Relaxed point defects in SiZn3Al6P4Se8 (I-42m)

Each is one defect in a periodic cell, named by the atoms that it adds and removes. Nearby atoms may have rearranged, and its site needn't be the most stable one. Unless it was free, the lattice is the bulk crystal's, which may come from another functional.

One Se vacancy (Al24P16Se31Si4Zn12, charge +2), loosely relaxed in r2SCAN:
87
Lattice="0 10.8798 0 10.8798 5.4399 0 2.7199 -2.7199 -16.6162" pbc="T T T"
P 4.031 -1.408 -15.326
P 6.837 1.389 -15.316
P 4.047 4.005 -15.337
P 9.457 4.042 -15.346
P 6.843 6.832 -15.333
P 12.277 6.841 -15.328
P 9.469 9.474 -15.322
P 12.276 12.276 -15.322
Al 2.722 0.005 -13.98
Al 10.834 2.714 -13.999
Al 2.724 5.399 -14.006
Al 8.157 5.437 -13.965
Al 5.448 8.159 -13.988
Al 10.875 8.159 -13.968
Al 8.144 10.862 -13.953
Al 5.435 2.695 -13.947
Se 4.176 1.218 -12.482
Se 6.684 4.19 -12.513
Se 12.077 4.219 -12.524
Se 4.238 6.626 -12.529
Se 9.637 6.684 -12.507
Se 6.642 9.628 -12.494
Se 12.122 9.649 -12.521
Se 9.633 12.117 -12.519
Zn 2.454 7.873 -11.619
Zn 8.128 2.683 -11.226
Zn 2.733 2.754 -11.238
Zn 8.184 8.201 -11.245
Se 6.686 1.269 -9.784
Se 4.164 4.141 -9.792
Se 9.609 4.105 -9.824
Se 6.801 6.705 -9.777
Se 12.128 6.79 -9.775
Se 9.564 9.648 -9.812
Se 12.31 12.273 -9.706
Al 5.48 2.758 -8.344
Al 2.794 5.423 -8.317
Al 8.246 5.369 -8.338
Al 10.815 8.259 -8.339
Al 8.186 10.95 -8.349
Al 10.9 13.648 -8.327
Al 2.32 0.485 -7.906
Al 5.924 7.761 -7.901
Se 1.417 4.045 -6.893
Se 6.891 4.028 -6.874
Se 9.474 6.855 -6.893
Se 9.495 12.34 -6.889
Se 4.117 1.455 -6.833
Se 4.043 6.89 -6.816
Se 1.453 9.488 -6.822
Se 6.901 9.565 -6.838
Zn 5.458 5.4 -5.358
Zn 10.866 10.89 -5.425
Zn 10.835 5.446 -5.345
Zn 5.421 10.861 -5.308
Se 1.473 1.473 -4.12
Se 3.954 3.949 -4.119
Se 9.378 3.949 -4.115
Se 1.47 6.912 -4.133
Se 6.917 6.915 -4.116
Se 3.942 9.382 -4.112
Se 9.404 9.403 -4.134
Se 6.918 12.36 -4.117
Al 5.435 2.714 -2.656
Al 2.706 5.435 -2.673
Al 8.154 5.436 -2.653
Al 5.437 8.152 -2.654
Al 10.87 8.162 -2.671
Al 2.708 10.872 -2.654
Al 8.164 10.873 -2.668
Al 10.876 13.59 -2.67
P 1.317 4.107 -1.309
P 6.749 4.118 -1.298
P 4.107 6.75 -1.311
P 9.56 6.755 -1.303
P 1.308 9.55 -1.3
P 6.761 9.557 -1.308
P 4.116 12.188 -1.302
P 9.559 12.193 -1.304
Zn 2.719 2.715 -0.002
Si 5.419 5.432 -0.011
Zn 2.715 8.152 -0.004
Zn 8.16 8.159 -0.006
Si 5.442 10.873 -0.01
Si 10.878 10.865 -0.02
Zn 8.153 13.593 -0.004
Si 10.873 16.313 -0.007

One Se vacancy (Al24P16Se31Si4Zn12, charge -2), loosely relaxed in r2SCAN:
87
Lattice="0 10.8798 0 10.8798 5.4399 0 2.7199 -2.7199 -16.6162" pbc="T T T"
Si 8.142 8.223 -16.598
P 3.973 -1.399 -15.364
P 12.256 12.306 -15.361
P 6.799 1.404 -15.307
P 4.013 4.051 -15.318
P 9.447 4.055 -15.336
P 6.817 6.871 -15.322
P 12.272 6.865 -15.323
P 9.463 9.56 -15.322
Al 2.7 0.009 -13.971
Al 5.415 2.733 -13.952
Al 10.859 2.739 -13.988
Al 2.686 5.464 -13.986
Al 8.141 5.458 -13.974
Al 5.395 8.182 -13.989
Al 10.864 8.202 -13.988
Al 8.137 10.913 -13.942
Se 4.174 1.248 -12.506
Se 6.685 4.198 -12.504
Se 12.127 4.181 -12.511
Se 4.17 6.695 -12.531
Se 9.628 6.715 -12.537
Se 6.677 9.623 -12.515
Se 12.123 9.64 -12.509
Se 9.632 12.152 -12.506
Zn 2.713 2.721 -11.168
Zn 8.163 2.724 -11.163
Zn 2.717 8.145 -11.16
Zn 8.162 8.159 -11.171
Se 6.755 1.237 -9.798
Se 9.638 4.108 -9.772
Se 6.766 6.723 -9.759
Se 9.605 9.559 -9.751
Se 4.142 4.11 -9.741
Se 12.197 6.718 -9.738
Se 4.156 9.531 -9.725
Se 12.245 12.144 -9.687
Al 2.738 -0.035 -8.283
Al 5.472 2.672 -8.332
Al 8.183 5.386 -8.323
Al 5.447 8.091 -8.255
Al 10.892 8.134 -8.284
Al 8.17 10.851 -8.308
Al 10.907 13.568 -8.277
Al 2.818 5.434 -8.202
Se 4.049 1.385 -6.861
Se 6.917 3.932 -6.944
Se 9.468 6.816 -6.864
Se 6.879 9.435 -6.855
Se 9.474 12.254 -6.855
Se 1.428 3.992 -6.836
Se 4.224 6.719 -6.754
Se 1.451 9.425 -6.837
Zn 10.86 5.372 -5.378
Zn 5.438 10.828 -5.385
Zn 10.853 10.82 -5.392
Zn 6.056 5.399 -5.02
Se 1.498 1.429 -4.099
Se 3.988 4.023 -4.129
Se 9.338 4.045 -4.082
Se 1.437 6.899 -4.127
Se 9.323 9.352 -4.101
Se 6.883 12.36 -4.094
Se 4.132 9.278 -4.024
Al 7.53 5.881 -2.979
Al 5.392 2.76 -2.657
Al 2.723 5.451 -2.678
Al 10.844 8.114 -2.659
Al 2.784 10.799 -2.681
Al 10.824 13.656 -2.733
Al 8.126 10.888 -2.636
Al 5.775 7.946 -2.548
P 6.706 4.231 -1.376
P 9.411 6.737 -1.429
P 1.285 4.135 -1.324
P 4.09 6.79 -1.286
P 1.298 9.556 -1.326
P 4.086 12.212 -1.297
P 9.545 12.236 -1.317
P 6.749 9.631 -1.217
Si 10.799 5.472 -0.116
Zn 8.11 13.689 -0.084
Zn 2.672 2.735 -0.01
Si 5.386 5.444 -0.014
Zn 2.685 8.184 -0.01
Zn 8.169 8.168 -0.027
Si 10.857 10.904 -0.024

One Se vacancy (Al24P16Se31Si4Zn12, charge +1, atomic moments summing to 0.3 μB), loosely relaxed in r2SCAN:
87
Lattice="0 10.8798 0 10.8798 5.4399 0 2.7199 -2.7199 -16.6162" pbc="T T T"
P 4.031 -1.404 -15.331
P 6.843 1.396 -15.323
P 4.05 4.012 -15.342
P 9.463 4.048 -15.348
P 6.846 6.838 -15.336
P 12.281 6.845 -15.334
P 9.471 9.475 -15.33
P 12.28 12.282 -15.328
Al 2.727 0.012 -13.979
Al 5.438 2.701 -13.952
Al 10.84 2.719 -13.998
Al 2.726 5.405 -14.006
Al 8.16 5.44 -13.965
Al 5.451 8.167 -13.988
Al 10.88 8.165 -13.97
Al 8.146 10.862 -13.959
Se 4.176 1.235 -12.491
Se 6.694 4.182 -12.518
Se 12.083 4.222 -12.528
Se 4.238 6.634 -12.536
Se 9.636 6.693 -12.52
Se 6.663 9.617 -12.499
Se 12.141 9.64 -12.526
Se 9.628 12.122 -12.529
Zn 2.453 7.876 -11.597
Zn 2.728 2.742 -11.18
Zn 8.127 2.673 -11.195
Zn 8.184 8.178 -11.197
Se 6.671 1.256 -9.793
Se 4.177 4.149 -9.782
Se 9.616 4.092 -9.826
Se 6.764 6.679 -9.835
Se 12.106 6.771 -9.828
Se 9.564 9.634 -9.786
Se 12.298 12.245 -9.722
Al 8.196 5.359 -8.391
Al 5.438 2.712 -8.334
Al 2.826 5.457 -8.306
Al 10.841 8.206 -8.347
Al 8.166 10.942 -8.346
Al 10.913 13.638 -8.322
Al 2 0.716 -7.668
Al 6.226 7.563 -7.711
Se 6.88 3.994 -6.898
Se 1.412 4.077 -6.912
Se 9.389 6.85 -6.92
Se 9.489 12.337 -6.896
Se 4.089 1.441 -6.83
Se 4.105 6.911 -6.831
Se 1.477 9.419 -6.832
Se 6.909 9.611 -6.811
Zn 5.44 5.385 -5.391
Zn 10.868 5.427 -5.444
Zn 10.872 10.903 -5.439
Zn 5.399 10.885 -5.342
Se 1.461 1.463 -4.117
Se 3.947 3.946 -4.107
Se 9.397 3.974 -4.122
Se 1.476 6.918 -4.126
Se 6.908 6.907 -4.117
Se 3.945 9.389 -4.105
Se 9.413 9.406 -4.131
Se 6.917 12.365 -4.108
Al 5.438 2.718 -2.66
Al 2.71 5.439 -2.674
Al 8.157 5.437 -2.665
Al 5.438 8.156 -2.664
Al 10.876 8.166 -2.675
Al 2.71 10.877 -2.66
Al 8.165 10.877 -2.678
Al 10.876 13.598 -2.68
P 1.321 4.111 -1.309
P 6.753 4.123 -1.299
P 4.109 6.757 -1.312
P 9.562 6.758 -1.31
P 1.31 9.554 -1.305
P 6.764 9.559 -1.313
P 4.117 12.195 -1.303
P 9.56 12.198 -1.309
Zn 2.721 2.72 -0.003
Si 5.426 5.441 -0.016
Si 10.875 5.438 -0.016
Zn 2.718 8.16 -0.008
Zn 8.163 8.162 -0.013
Si 5.443 10.875 -0.018
Si 10.881 10.872 -0.025
Zn 8.156 13.597 -0.007

One Se vacancy (Al24P16Se31Si4Zn12, charge -1, atomic moments summing to 0.4 μB), relaxed in r2SCAN:
87
Lattice="0 10.8798 0 10.8798 5.4399 0 2.7199 -2.7199 -16.6162" pbc="T T T"
P 3.971 -1.407 -15.369
P 12.251 12.287 -15.357
P 6.807 1.39 -15.321
P 4.027 4.044 -15.333
P 9.451 4.036 -15.327
P 6.82 6.854 -15.327
P 12.274 6.856 -15.326
P 9.462 9.518 -15.337
Al 2.703 0.004 -13.965
Al 5.423 2.722 -13.957
Al 10.863 2.723 -13.971
Al 8.143 5.447 -13.966
Al 2.7 5.455 -13.984
Al 5.398 8.173 -13.989
Al 10.869 8.187 -13.979
Al 8.141 10.89 -13.953
Se 4.181 1.245 -12.508
Se 6.684 4.189 -12.506
Se 12.124 4.182 -12.508
Se 4.176 6.692 -12.528
Se 9.626 6.706 -12.53
Se 6.674 9.618 -12.521
Se 12.133 9.636 -12.514
Se 9.626 12.132 -12.506
Zn 2.731 2.729 -11.164
Zn 8.166 2.723 -11.165
Zn 2.721 8.153 -11.163
Zn 8.164 8.161 -11.169
Se 6.746 1.286 -9.755
Se 9.621 4.121 -9.756
Se 6.761 6.729 -9.753
Se 9.601 9.582 -9.758
Se 4.153 4.129 -9.719
Se 12.199 6.733 -9.74
Se 4.157 9.543 -9.722
Se 12.254 12.158 -9.677
Al 2.74 -0.015 -8.284
Al 5.472 2.716 -8.278
Al 8.182 5.412 -8.307
Al 5.458 8.114 -8.258
Al 10.895 8.159 -8.296
Al 8.17 10.869 -8.305
Al 10.905 13.582 -8.277
Al 2.815 5.443 -8.194
Se 6.91 4.003 -6.863
Se 9.475 6.845 -6.859
Se 9.465 12.278 -6.85
Se 4.045 1.399 -6.839
Se 1.433 4 -6.83
Se 1.444 9.446 -6.833
Se 6.887 9.446 -6.848
Se 4.204 6.771 -6.733
Zn 10.871 5.413 -5.399
Zn 5.446 10.839 -5.403
Zn 10.837 10.821 -5.422
Zn 5.891 5.499 -5.053
Se 1.51 1.448 -4.098
Se 4.014 4.039 -4.135
Se 9.312 4.071 -4.104
Se 1.405 6.903 -4.123
Se 4.1 9.283 -4.06
Se 9.328 9.342 -4.113
Se 6.891 12.355 -4.094
Al 7.691 5.747 -2.942
Al 5.399 2.735 -2.656
Al 2.704 5.453 -2.682
Al 10.847 8.12 -2.669
Al 2.769 10.803 -2.685
Al 8.132 10.869 -2.653
Al 10.798 13.655 -2.718
Al 5.692 7.958 -2.639
P 6.719 4.192 -1.359
P 9.426 6.746 -1.409
P 1.291 4.121 -1.326
P 4.108 6.771 -1.309
P 1.288 9.552 -1.332
P 6.755 9.571 -1.267
P 4.095 12.187 -1.303
P 9.54 12.212 -1.322
Si 10.795 5.453 -0.097
Zn 8.118 13.647 -0.068
Zn 2.68 2.715 -0.014
Si 5.397 5.432 -0.012
Zn 2.701 8.178 -0.022
Zn 8.163 8.16 -0.005
Si 5.428 10.894 -0.004
Si 10.864 10.892 -0.024

One P vacancy (Al24P15Se32Si4Zn12, charge +3), relaxed in r2SCAN:
87
Lattice="0 10.8798 0 10.8798 5.4399 0 2.7199 -2.7199 -16.6162" pbc="T T T"
P 6.852 6.808 -15.35
P 12.251 6.848 -15.356
P 6.877 1.439 -15.262
P 4.047 4.017 -15.324
P 9.48 4.036 -15.339
P 9.469 9.492 -15.323
P 12.272 12.263 -15.316
Al 10.845 2.734 -13.969
Al 2.734 5.392 -13.968
Al 5.453 2.761 -13.918
Al 8.187 5.406 -13.943
Al 10.851 8.187 -13.947
Al 8.206 10.896 -13.924
Al 2.423 0.423 -13.569
Al 5.863 7.86 -13.57
Se 12.2 4.115 -12.521
Se 6.706 4.213 -12.482
Se 9.626 6.704 -12.511
Se 4.112 6.757 -12.524
Se 12.146 9.622 -12.512
Se 9.662 12.152 -12.491
Se 4.245 1.276 -12.42
Se 6.732 9.675 -12.424
Zn 8.188 2.739 -11.1
Zn 2.717 2.78 -11.032
Zn 2.748 8.183 -10.973
Zn 8.232 8.154 -11.021
Se 6.747 1.306 -9.753
Se 9.619 4.172 -9.756
Se 12.173 6.726 -9.752
Se 4.183 4.192 -9.742
Se 6.73 6.734 -9.748
Se 4.197 9.628 -9.731
Se 9.638 9.626 -9.739
Se 12.161 12.156 -9.743
Al 2.734 0.016 -8.283
Al 5.452 2.726 -8.294
Al 2.728 5.45 -8.282
Al 8.171 5.438 -8.3
Al 5.463 8.17 -8.275
Al 10.892 8.161 -8.29
Al 8.166 10.89 -8.293
Al 10.881 13.606 -8.294
Se 1.454 3.996 -6.854
Se 6.884 4.01 -6.857
Se 4.01 6.891 -6.851
Se 9.444 6.883 -6.858
Se 1.45 9.444 -6.861
Se 9.445 12.323 -6.852
Se 4.013 1.452 -6.847
Se 6.897 9.453 -6.841
Zn 5.423 5.428 -5.496
Zn 10.87 5.427 -5.517
Zn 5.437 10.88 -5.485
Zn 10.872 10.861 -5.514
Se 1.464 1.463 -4.163
Se 1.476 6.88 -4.156
Se 6.883 6.925 -4.157
Se 3.961 3.954 -4.13
Se 9.404 3.964 -4.143
Se 3.958 9.409 -4.132
Se 9.407 9.4 -4.138
Se 6.905 12.34 -4.119
Al 8.081 5.41 -2.76
Al 10.853 13.529 -2.756
Al 5.423 2.698 -2.702
Al 2.709 5.421 -2.703
Al 10.882 8.134 -2.744
Al 5.421 8.157 -2.696
Al 2.691 10.88 -2.739
Al 8.151 10.858 -2.698
P 1.277 4.09 -1.304
P 6.731 4.113 -1.321
P 4.112 6.741 -1.319
P 9.516 6.755 -1.348
P 1.321 9.508 -1.34
P 6.748 9.555 -1.311
P 4.088 12.155 -1.3
P 9.554 12.18 -1.317
Si 10.548 15.986 -0.359
Zn 2.986 2.987 -0.231
Zn 8.119 13.57 -0.064
Si 0.002 5.45 -0.009
Si 5.443 5.45 -0.017
Zn 2.716 8.105 -0.003
Zn 8.115 8.147 -0.008
Si 5.457 10.883 -0.007

One P vacancy (Al24P15Se32Si4Zn12, charge -3), loosely relaxed in r2SCAN:
87
Lattice="0 10.8798 0 10.8798 5.4399 0 2.7199 -2.7199 -16.6162" pbc="T T T"
Si 2.759 2.659 -16.565
Si 8.202 2.727 -16.577
Zn 10.957 5.425 -16.571
Zn 5.493 5.464 -16.613
Si 8.133 8.098 -16.601
Zn 10.863 10.811 -16.608
Si 2.862 8.112 -16.435
Zn 5.499 -0.24 -16.346
P 6.894 1.414 -15.316
P 4.052 4.046 -15.322
P 9.48 4.09 -15.29
P 6.698 7 -15.304
P 9.468 9.433 -15.323
P 12.204 12.23 -15.346
P 12.378 6.767 -15.241
Al 4.596 8.949 -14.74
Al 5.448 2.715 -13.955
Al 2.71 5.492 -13.985
Al 8.062 5.57 -14.046
Al 10.916 8.133 -13.98
Al 2.876 -0.222 -13.907
Al 10.889 2.737 -13.947
Al 8.138 10.846 -13.926
Se 4.172 7.031 -12.89
Se 6.624 9.692 -12.572
Se 6.669 4.252 -12.534
Se 9.583 6.725 -12.533
Se 12.131 9.649 -12.516
Se 9.63 12.147 -12.505
Se 4.196 1.331 -12.445
Se 11.998 4.231 -12.419
Zn 8.139 2.748 -11.269
Zn 2.692 8.154 -11.333
Zn 8.062 8.258 -11.342
Zn 2.736 2.774 -11.216
Se 6.744 1.323 -9.755
Se 6.749 6.768 -9.769
Se 12.197 6.763 -9.751
Se 4.112 9.553 -9.769
Se 9.557 9.56 -9.756
Se 12.208 12.189 -9.751
Se 9.555 4.134 -9.742
Se 4.145 4.179 -9.727
Al 2.728 -0.006 -8.327
Al 5.447 2.729 -8.312
Al 2.724 5.46 -8.29
Al 8.147 5.458 -8.321
Al 5.437 8.162 -8.331
Al 10.873 8.162 -8.322
Al 8.163 10.887 -8.33
Al 10.882 13.594 -8.325
Se 4.035 1.406 -6.865
Se 1.431 4.003 -6.869
Se 6.868 4.025 -6.861
Se 9.471 6.85 -6.861
Se 1.42 9.458 -6.873
Se 6.868 9.458 -6.88
Se 9.483 12.279 -6.861
Se 4.043 6.865 -6.841
Zn 5.466 5.434 -5.397
Zn 10.883 5.421 -5.4
Zn 10.894 10.839 -5.416
Zn 5.46 10.859 -5.41
Se 1.482 1.432 -4.079
Se 4.002 3.946 -4.101
Se 9.426 3.944 -4.09
Se 1.5 6.808 -4.081
Se 6.952 6.875 -4.072
Se 4.008 9.385 -4.094
Se 9.473 9.36 -4.062
Se 6.965 12.31 -4.115
Al 10.913 13.537 -2.654
Al 5.477 2.688 -2.648
Al 2.737 5.344 -2.57
Al 8.235 5.426 -2.578
Al 5.473 8.129 -2.624
Al 10.929 8.111 -2.557
Al 2.732 10.832 -2.605
Al 8.19 10.831 -2.631
P 6.779 4.104 -1.287
P 4.147 6.722 -1.284
P 1.309 9.486 -1.324
P 6.798 9.523 -1.275
P 9.597 12.139 -1.279
P 4.171 12.179 -1.319
P 1.4 4 -1.156
P 9.651 6.697 -1.2

One P vacancy (Al24P15Se32Si4Zn12, charge +1), relaxed in r2SCAN:
87
Lattice="0 10.8798 0 10.8798 5.4399 0 2.7199 -2.7199 -16.6162" pbc="T T T"
Si 8.184 8.161 -16.614
Si 2.791 -2.65 -16.485
P 12.302 6.814 -15.353
P 6.822 6.85 -15.356
P 6.884 1.43 -15.273
P 4.039 4.039 -15.318
P 9.459 4.062 -15.306
P 9.509 9.462 -15.306
P 12.281 12.296 -15.318
Al 2.709 0.002 -13.972
Al 10.858 2.707 -13.966
Al 2.687 5.427 -13.967
Al 5.444 8.149 -13.984
Al 5.439 2.739 -13.943
Al 8.121 5.449 -13.933
Al 10.9 8.12 -13.935
Al 8.198 10.869 -13.941
Se 12.182 4.17 -12.561
Se 4.156 6.756 -12.568
Se 4.209 1.203 -12.549
Se 6.664 4.2 -12.48
Se 9.616 6.674 -12.501
Se 6.665 9.633 -12.55
Se 12.139 9.601 -12.501
Se 9.648 12.124 -12.49
Zn 2.717 2.69 -11.16
Zn 8.166 2.718 -11.166
Zn 8.147 8.139 -11.155
Zn 2.721 8.172 -11.098
Se 6.738 1.296 -9.765
Se 4.144 4.134 -9.781
Se 9.592 4.139 -9.771
Se 6.714 6.727 -9.761
Se 12.171 6.716 -9.762
Se 9.57 9.586 -9.775
Se 12.171 12.163 -9.758
Se 4.157 9.595 -9.746
Al 2.718 0.001 -8.295
Al 5.439 2.717 -8.314
Al 2.724 5.427 -8.312
Al 8.163 5.439 -8.32
Al 5.444 8.158 -8.293
Al 10.871 8.157 -8.323
Al 8.152 10.874 -8.307
Al 10.878 13.597 -8.305
Se 4.013 1.431 -6.856
Se 1.411 4.015 -6.872
Se 6.866 4.015 -6.874
Se 4.017 6.853 -6.861
Se 9.456 6.86 -6.868
Se 1.423 9.45 -6.856
Se 9.453 12.297 -6.864
Se 6.864 9.454 -6.847
Zn 5.452 5.44 -5.448
Zn 10.872 5.435 -5.447
Zn 5.43 10.882 -5.445
Zn 10.873 10.879 -5.445
Se 1.47 1.471 -4.114
Se 3.968 3.966 -4.118
Se 9.41 3.966 -4.097
Se 1.458 6.912 -4.088
Se 6.924 6.9 -4.092
Se 3.961 9.409 -4.107
Se 9.408 9.402 -4.107
Se 6.904 12.348 -4.102
Al 5.439 2.728 -2.671
Al 2.72 5.434 -2.677
Al 10.861 8.128 -2.668
Al 5.437 8.155 -2.674
Al 2.693 10.863 -2.667
Al 8.161 10.875 -2.667
Al 8.181 5.432 -2.636
Al 10.878 13.623 -2.635
P 1.302 4.099 -1.295
P 6.754 4.119 -1.286
P 4.119 6.75 -1.305
P 1.312 9.592 -1.251
P 6.757 9.556 -1.301
P 4.116 12.176 -1.293
P 9.561 12.195 -1.292
P 9.59 6.748 -1.25
Zn 2.922 2.913 -0.154
Si 0.008 5.45 -0.002
Si 5.453 5.461 -0.004
Zn 2.711 8.149 -0.027
Zn 8.15 8.148 -0.017
Zn 8.163 13.6 -0.005

One P vacancy (Al24P15Se32Si4Zn12, charge -1), loosely relaxed in r2SCAN:
87
Lattice="0 10.8798 0 10.8798 5.4399 0 2.7199 -2.7199 -16.6162" pbc="T T T"
Si 2.731 2.68 -16.604
Si 8.165 2.735 -16.593
Zn 5.384 5.503 -16.609
Si 8.146 8.147 -16.593
Si 13.486 2.896 -16.476
Zn 5.388 -0.165 -16.208
P 12.176 12.253 -15.373
P 4.041 4.035 -15.322
P 9.448 4.088 -15.304
P 12.414 6.699 -15.341
P 6.757 6.946 -15.297
P 9.521 9.402 -15.289
P 6.919 1.417 -15.248
Al 3.135 -0.371 -14.426
Al 5.45 8.633 -14.15
Al 10.898 2.749 -13.979
Al 2.711 5.506 -14.031
Al 8.1 5.507 -13.951
Al 10.995 8.051 -13.973
Al 5.453 2.721 -13.933
Al 8.277 10.898 -13.908
Se 12.371 4.223 -12.767
Se 4.226 6.95 -12.772
Se 4.191 1.174 -12.636
Se 6.658 4.24 -12.485
Se 9.668 6.645 -12.507
Se 12.183 9.61 -12.546
Se 9.695 12.197 -12.455
Se 6.814 9.694 -12.443
Zn 2.762 2.634 -11.278
Zn 8.149 2.756 -11.196
Zn 8.222 8.144 -11.19
Zn 2.753 8.202 -11.243
Se 6.753 1.309 -9.754
Se 4.13 4.117 -9.8
Se 9.593 4.147 -9.752
Se 12.192 6.727 -9.773
Se 6.755 6.75 -9.758
Se 4.16 9.593 -9.761
Se 12.206 12.206 -9.804
Se 9.605 9.581 -9.737
Al 2.721 5.438 -8.36
Al 2.724 -0.005 -8.318
Al 5.438 2.725 -8.326
Al 8.164 5.444 -8.306
Al 10.907 8.149 -8.311
Al 5.447 8.166 -8.314
Al 8.166 10.883 -8.305
Al 10.9 13.597 -8.324
Se 4.016 1.424 -6.871
Se 1.442 4.03 -6.878
Se 6.849 4.021 -6.867
Se 3.995 6.864 -6.895
Se 9.475 6.857 -6.859
Se 1.426 9.455 -6.863
Se 6.857 9.468 -6.853
Se 9.484 12.296 -6.865
Zn 5.385 5.436 -5.458
Zn 10.868 5.416 -5.407
Zn 5.409 10.878 -5.417
Zn 10.893 10.864 -5.419
Se 1.443 1.46 -4.082
Se 9.397 3.922 -4.118
Se 3.937 3.962 -4.093
Se 6.837 6.903 -4.144
Se 3.926 9.438 -4.061
Se 9.423 9.406 -4.088
Se 1.462 6.842 -4.007
Se 6.835 12.349 -4.04
Al 8.095 5.408 -2.715
Al 5.348 2.718 -2.584
Al 2.71 5.358 -2.557
Al 5.401 8.146 -2.648
Al 10.843 8.118 -2.603
Al 2.648 10.874 -2.577
Al 8.147 10.868 -2.646
Al 10.875 13.622 -2.598
P 9.438 6.722 -1.361
P 6.729 4.107 -1.29
P 4.091 6.763 -1.252
P 6.728 9.56 -1.294
P 9.565 12.162 -1.288
P 1.351 3.976 -1.152
P 1.211 9.638 -1.209
P 4.03 12.206 -1.171
Zn 8.155 8.166 -0.02
Zn 8.117 13.54 -0.003

One P vacancy (Al24P15Se32Si4Zn12, charge +2, atomic moments summing to 0.4 μB), relaxed in r2SCAN:
87
Lattice="0 10.8798 0 10.8798 5.4399 0 2.7199 -2.7199 -16.6162" pbc="T T T"
P 6.851 6.797 -15.366
P 12.247 6.849 -15.366
P 6.874 1.434 -15.271
P 4.041 4.034 -15.323
P 9.49 4.034 -15.339
P 9.472 9.486 -15.329
P 12.261 12.257 -15.348
Al 10.87 2.699 -13.989
Al 2.697 5.421 -13.988
Al 8.183 5.403 -13.952
Al 10.851 8.177 -13.95
Al 5.448 2.763 -13.938
Al 8.204 10.889 -13.938
Al 2.454 0.37 -13.637
Al 5.812 7.887 -13.638
Se 12.182 4.13 -12.528
Se 6.7 4.208 -12.488
Se 4.125 6.741 -12.53
Se 9.627 6.69 -12.511
Se 12.143 9.614 -12.512
Se 9.652 12.143 -12.494
Se 4.239 1.267 -12.447
Se 6.72 9.665 -12.445
Zn 8.18 2.729 -11.125
Zn 2.712 2.763 -11.066
Zn 8.223 8.144 -11.058
Zn 2.75 8.19 -11.025
Se 6.743 1.301 -9.754
Se 4.173 4.179 -9.756
Se 9.607 4.162 -9.762
Se 12.173 6.722 -9.754
Se 12.171 12.171 -9.752
Se 6.731 6.735 -9.749
Se 4.186 9.622 -9.732
Se 9.624 9.614 -9.748
Al 2.726 0.012 -8.282
Al 5.451 2.729 -8.299
Al 2.726 5.446 -8.293
Al 8.168 5.435 -8.302
Al 5.454 8.163 -8.278
Al 10.888 8.158 -8.296
Al 8.168 10.889 -8.297
Al 10.879 13.608 -8.297
Se 4.023 1.441 -6.852
Se 1.439 4.007 -6.861
Se 6.875 4.015 -6.856
Se 9.452 6.87 -6.861
Se 1.433 9.452 -6.856
Se 6.881 9.462 -6.851
Se 9.455 12.314 -6.853
Se 4.012 6.873 -6.85
Zn 5.428 5.429 -5.46
Zn 10.867 5.429 -5.466
Zn 5.434 10.877 -5.456
Zn 10.869 10.86 -5.474
Se 1.469 1.469 -4.146
Se 3.955 3.951 -4.123
Se 9.394 3.953 -4.139
Se 1.465 6.883 -4.136
Se 6.894 6.909 -4.14
Se 3.959 9.404 -4.127
Se 9.4 9.397 -4.126
Se 6.9 12.347 -4.113
Al 5.423 2.704 -2.686
Al 2.705 5.422 -2.693
Al 8.119 5.414 -2.717
Al 5.423 8.145 -2.694
Al 10.859 8.122 -2.712
Al 2.683 10.86 -2.711
Al 8.148 10.862 -2.69
Al 10.86 13.567 -2.716
P 1.276 4.091 -1.302
P 6.739 4.105 -1.312
P 4.108 6.74 -1.314
P 9.522 6.742 -1.348
P 1.305 9.524 -1.345
P 6.742 9.552 -1.315
P 4.091 12.154 -1.299
P 9.554 12.178 -1.319
Zn 2.954 2.956 -0.21
Si 10.788 16.228 -0.125
Si 5.45 5.449 -0.021
Si 0.004 5.458 -0.01
Zn 2.688 8.133 -0.047
Zn 8.138 8.134 -0.048
Si 5.457 10.881 -0.008
Zn 8.143 13.578 -0.046
